Relaxed crystal structures

Cs2Cd(CO3)2 (R-3m), relaxed in HSE06:
{"group": "R-3m", "cell": {"a": 5.495, "c": 21.537}, "sites": [["Cs", "6c", 0, 0, 0.217], ["Cd", "3a", 0, 0, 0], ["C", "6c", 0, 0, 0.3944], ["O", "18h", 0.135, 0.865, 0.6039]]}

K2Mg(CO3)2 (R-3m), relaxed in HSE06:
{"group": "R-3m", "cell": {"a": 5.153, "c": 17.614}, "sites": [["K", "6c", 0, 0, 0.211], ["Mg", "3a", 0, 0, 0], ["C", "6c", 0, 0, 0.4028], ["O", "18h", 0.1437, 0.8563, 0.5959]]}

Li2Mg(CO3)2 (R-3), relaxed in HSE06:
{"group": "R-3", "cell": {"a": 4.707, "c": 16.118}, "sites": [["Li", "6c", 0, 0, 0.212], ["Mg", "3a", 0, 0, 0], ["C", "6c", 0, 0, 0.4114], ["O", "18f", 0.2836, 0.2585, 0.412]]}

Li2Mg(CO3)2 (P-1), relaxed in HSE06:
{"group": "P-1", "cell": {"a": 4.755, "b": 4.762, "c": 5.593, "alpha": 85.83, "beta": 76.82, "gamma": 120.24}, "sites": [["Li", "2i", 0.5215, 0.24, 0.3513], ["Mg", "1a", 0, 0, 0], ["C", "2i", 0.2389, 0.5938, 0.2356], ["O", "2i", 0.5114, 0.8413, 0.2649], ["O", "2i", -0.0064, 0.6265, 0.2216], ["O", "2i", 0.22, 0.319, 0.2249]]}

Li2Be(CO3)2 (P1), relaxed in HSE06:
{"group": "P1", "cell": {"a": 4.643, "b": 4.519, "c": 5.948, "alpha": 85.09, "beta": 89.2, "gamma": 120.84}, "sites": [["Li", "1a", 0, 0, 0], ["Li", "1a", 0.488, 0.7599, 0.6601], ["Be", "1a", 0.6417, 0.2809, 0.2975], ["C", "1a", 0.3127, 0.619, 0.2079], ["C", "1a", 0.8353, 0.4389, 0.7029], ["O", "1a", 0.5794, 0.9219, 0.2001], ["O", "1a", 1.0263, 0.5933, 0.2148], ["O", "1a", 0.3438, 0.3549, 0.2051], ["O", "1a", 0.6127, 0.2272, 0.5694], ["O", "1a", 1.068, 0.3889, 0.762], ["O", "1a", 0.8058, 0.679, 0.7677]]}

Li2Mg(CO3)2 (C2/m), relaxed in HSE06:
{"group": "C2/m", "cell": {"a": 8.621, "b": 3.186, "c": 7.832, "beta": 94.41}, "sites": [["Li", "4i", 0.5991, 0, 0.3736], ["Mg", "2a", 0, 0, 0], ["C", "4i", 0.3048, 0, 0.2371], ["O", "4i", 0.3802, 0, 0.101], ["O", "4i", 0.1548, 0, 0.225], ["O", "4i", 0.3776, 0, 0.3825]]}

Li2Pd(CO3)2 (P-1), relaxed in HSE06:
{"group": "P-1", "cell": {"a": 5.109, "b": 4.51, "c": 6.467, "alpha": 80.28, "beta": 92.17, "gamma": 120.66}, "sites": [["Li", "2i", 0.5442, 0.2624, 0.3456], ["Pd", "1a", 0, 0, 0], ["C", "2i", 0.1809, 0.5505, 0.2551], ["O", "2i", 0.3805, 0.767, 0.3561], ["O", "2i", -0.0567, 0.5647, 0.1916], ["O", "2i", 0.2092, 0.2953, 0.219]]}

Li2Zn(CO3)2 (P1), relaxed in HSE06:
{"group": "P1", "cell": {"a": 4.942, "b": 4.94, "c": 6.18, "alpha": 69.84, "beta": 89.01, "gamma": 120.98}, "sites": [["Li", "1a", 0, 0, 0], ["Li", "1a", 0.374, 0.7409, 0.8364], ["Zn", "1a", 0.5141, 0.3657, 0.457], ["C", "1a", 0.1977, 0.7192, 0.4006], ["C", "1a", 0.6879, 0.3912, 0.8956], ["O", "1a", 0.426, 0.927, 0.4703], ["O", "1a", 0.9683, 0.7642, 0.3474], ["O", "1a", 0.1961, 0.4719, 0.3814], ["O", "1a", 0.4449, 0.1811, 0.8267], ["O", "1a", -0.072, 0.3654, 0.9118], ["O", "1a", 0.6686, 0.6124, 0.9423]]}

Li2Mg(CO3)2 (R3), no spin, relaxed in HSE06:
{"group": "R3", "cell": {"a": 4.704, "c": 16.356}, "sites": [["Li", "3a", 0, 0, 0], ["Li", "3a", 0, 0, 0.2281], ["Mg", "3a", 0, 0, 0.4335], ["C", "3a", 0, 0, 0.6771], ["C", "3a", 0, 0, 0.839], ["O", "9b", 0.0647, 0.6735, 0.5058], ["O", "9b", 0.0831, 0.3767, 0.3446]]}

Li2Be(CO3)2 (P1), relaxed in HSE06:
{"group": "P1", "cell": {"a": 4.692, "b": 4.728, "c": 6.366, "alpha": 69.93, "beta": 86.74, "gamma": 121.75}, "sites": [["Li", "1a", 0.992, 0.985, 0.04], ["Li", "1a", 0.3984, 0.7802, 0.8226], ["Be", "1a", 0.5368, 0.3832, 0.5088], ["C", "1a", 0.2312, 0.7461, 0.429], ["C", "1a", 0.7016, 0.4197, 0.8926], ["O", "1a", 0.4336, 1.003, 0.4858], ["O", "1a", 0.9582, 0.7189, 0.375], ["O", "1a", 0.2953, 0.5204, 0.4224], ["O", "1a", 0.4682, 0.2294, 0.7997], ["O", "1a", 0.9286, 0.3618, 0.9345], ["O", "1a", 0.6797, 0.6468, 0.9375]]}
